Relaxed crystal structures

AuTaS2 (P63/mmc), relaxed in r2SCAN:
{"group": "P6_3/mmc", "cell": {"a": 3.328, "c": 15.478}, "sites": [["Au", "2a", 0, 0, 0], ["Ta", "2c", "1/3", "2/3", 0.25], ["S", "4e", 0, 0, 0.1505]]}

PtTaS2 (P63/mmc), relaxed in r2SCAN:
{"group": "P6_3/mmc", "cell": {"a": 3.227, "c": 15.42}, "sites": [["Pt", "2a", 0, 0, 0], ["Ta", "2c", "1/3", "2/3", 0.25], ["S", "4e", 0, 0, 0.1472]]}

PtNbSe2 (P63/mmc), relaxed in r2SCAN:
{"group": "P6_3/mmc", "cell": {"a": 3.359, "c": 16.309}, "sites": [["Pt", "2a", 0, 0, 0], ["Nb", "2c", "1/3", "2/3", 0.25], ["Se", "4e", 0, 0, 0.1465]]}

AuNbSe2 (P63/mmc), relaxed in r2SCAN:
{"group": "P6_3/mmc", "cell": {"a": 3.486, "c": 16.278}, "sites": [["Au", "2a", 0, 0, 0], ["Nb", "2c", "1/3", "2/3", 0.25], ["Se", "4e", 0, 0, 0.1499]]}

PdNbS2 (P63/mmc), relaxed in r2SCAN:
{"group": "P6_3/mmc", "cell": {"a": 3.277, "c": 15.455}, "sites": [["Pd", "2a", 0, 0, 0], ["Nb", "2c", "1/3", "2/3", 0.25], ["S", "4e", 0, 0, 0.148]]}

AuWS2 (P63/mmc), relaxed in PBE:
{"group": "P6_3/mmc", "cell": {"a": 3.088, "c": 20.434}, "sites": [["Au", "2a", 0, 0, 0], ["W", "2c", "1/3", "2/3", 0.25], ["S", "4e", 0, 0, 0.1713]]}
